Relaxed structures: P-3m1 PtSe2(0001) on Pm-3m Sr3SnO(111)

4 cells of PtSe2(0001) on 1 of Sr3SnO(111), with [1-210] along [10-1]; the film is strained by −2.7% and −2.7% in the plane and +4.5% along its normal. The learned potential PET-MAD placed the film on the substrate, for up to three pairs of terminations. DFT then relaxed up to 6 Å on each side of the interface, with the rest of the substrate held and the rest of the film rigid, and the same atoms of each slab alone.

The interface (4 O, 12 Pt, 24 Se, 4 Sn and 12 Sr atoms), relaxed in r2SCAN+rVV10:
56
Lattice="7.2564 0 0 -3.6282 6.2842 0 0 0 40.32" pbc="T T F"
O 3.625 2.096 7.151
Sr 3.627 0.039 7.975
Sr 1.843 3.119 7.984
Sr 5.409 3.116 7.98
Sn 3.627 6.277 8.284
O -0.001 4.188 9.596
Sr 0 2.103 11.037
Sr -1.807 5.235 11.037
Sr 1.81 5.233 11.034
Sn 3.627 2.096 11.206
O -0.004 0.008 12.608
Sr 1.815 1.062 14.014
Sr 5.43 1.06 14.017
Sr 3.624 4.191 14.011
Sn -0.006 4.202 14.152
O 3.617 2.117 15.663
Sn 7.24 0.023 16.703
Sr 3.613 0.066 17.071
Sr 1.828 3.157 17.052
Sr 5.4 3.156 17.062
Se 1.791 1.093 19.398
Se 5.429 1.092 19.401
Se -0.021 4.234 19.374
Se 3.609 4.241 19.391
Pt -0.019 0.046 20.822
Pt 3.61 0.054 20.838
Pt -1.838 3.186 20.839
Pt 1.797 3.189 20.832
Se 3.606 2.147 22.148
Se -0.017 2.128 22.196
Se -1.848 5.293 22.193
Se 1.806 5.289 22.194
Se 1.792 1.098 24.944
Se 5.42 1.098 24.944
Se -0.023 4.24 24.944
Se 3.606 4.24 24.944
Pt -0.022 0.05 26.31
Pt 3.606 0.05 26.31
Pt -1.836 3.192 26.31
Pt 1.792 3.192 26.31
Se -0.023 2.144 27.678
Se 3.605 2.144 27.678
Se -1.837 5.286 27.678
Se 1.791 5.286 27.678
Se 1.793 1.101 30.472
Se 5.422 1.101 30.472
Se -0.021 4.244 30.472
Se 3.607 4.244 30.472
Pt -0.019 0.055 31.82
Pt 3.609 0.055 31.82
Pt -1.833 3.197 31.82
Pt 1.795 3.197 31.82
Se -0.019 2.15 33.19
Se 3.609 2.15 33.19
Se -1.833 5.292 33.19
Se 1.795 5.292 33.19

The strained slab of P-3m1 PtSe2(0001) alone (12 Pt and 24 Se atoms), relaxed in r2SCAN+rVV10:
36
Lattice="7.2564 0 0 -3.6282 6.2842 0 0 0 26.88" pbc="T T F"
Se 1.793 1.111 6.532
Se 5.421 1.111 6.532
Se -0.021 4.253 6.532
Se 3.607 4.253 6.532
Pt -0.021 0.064 7.896
Pt 3.607 0.064 7.896
Pt -1.835 3.206 7.896
Pt 1.793 3.206 7.896
Se -0.021 2.158 9.24
Se 3.607 2.159 9.24
Se -1.835 5.301 9.24
Se 1.793 5.301 9.24
Se 1.789 1.115 12.075
Se 5.417 1.115 12.075
Se -0.025 4.257 12.075
Se 3.603 4.257 12.075
Pt -0.025 0.066 13.441
Pt 3.604 0.066 13.441
Pt -1.839 3.208 13.441
Pt 1.79 3.208 13.441
Se -0.025 2.161 14.808
Se 3.603 2.161 14.808
Se -1.839 5.303 14.808
Se 1.789 5.303 14.808
Se 1.791 1.118 17.603
Se 5.419 1.118 17.603
Se -0.023 4.26 17.603
Se 3.605 4.26 17.603
Pt -0.021 0.072 18.95
Pt 3.607 0.072 18.95
Pt -1.835 3.214 18.95
Pt 1.793 3.214 18.95
Se -0.021 2.167 20.321
Se 3.607 2.167 20.321
Se -1.836 5.309 20.321
Se 1.793 5.309 20.321

The interface (4 O, 12 Pt, 24 Se, 4 Sn and 12 Sr atoms), relaxed in r2SCAN+rVV10:
56
Lattice="7.2564 0 0 -3.6282 6.2842 0 0 0 38.4" pbc="T T F"
Sr 1.84 1.051 6.537
Sr 5.426 1.054 6.544
Sr 3.625 4.16 6.537
Sn 0.002 4.18 6.568
O 3.627 2.09 7.844
Sn 0.002 0.002 9.322
Sr -1.804 3.149 9.505
Sr 1.803 3.144 9.504
Sr -0.001 6.273 9.504
O 0 4.189 10.943
Sn 3.633 2.093 12.213
Sr 0.007 2.073 12.511
Sr -1.817 5.241 12.507
Sr 1.841 5.244 12.511
O -3.611 6.278 13.873
Sn 0.031 4.178 15.185
Sr 1.81 1.012 15.63
Sr 3.667 4.227 15.637
Sr 5.535 1.002 15.663
O 3.673 2.079 15.952
Se -3.559 6.26 18.137
Se 1.828 3.149 18.173
Se -1.694 3.151 18.168
Se 0.066 6.199 18.17
Pt 1.888 1.028 19.545
Pt 5.507 1.026 19.546
Pt 3.695 4.159 19.545
Pt 0.067 4.166 19.58
Se 0.07 2.074 20.928
Se 3.698 2.071 20.855
Se -1.746 5.214 20.926
Se 1.88 5.21 20.928
Se -1.745 3.118 23.756
Se 1.883 3.118 23.756
Se -3.559 6.26 23.756
Se 0.069 6.26 23.756
Pt 1.883 1.022 25.123
Pt 5.511 1.022 25.123
Pt 0.068 4.164 25.123
Pt 3.697 4.164 25.123
Se 0.068 2.07 26.49
Se 3.697 2.07 26.49
Se -1.746 5.212 26.49
Se 1.882 5.212 26.49
Se -1.741 3.118 29.285
Se 1.887 3.118 29.285
Se -3.555 6.26 29.285
Se 0.073 6.26 29.285
Pt 1.889 1.022 30.632
Pt 5.517 1.022 30.632
Pt 0.075 4.164 30.632
Pt 3.703 4.164 30.632
Se 0.075 2.07 32.002
Se 3.703 2.07 32.002
Se -1.739 5.212 32.002
Se 1.889 5.212 32.002
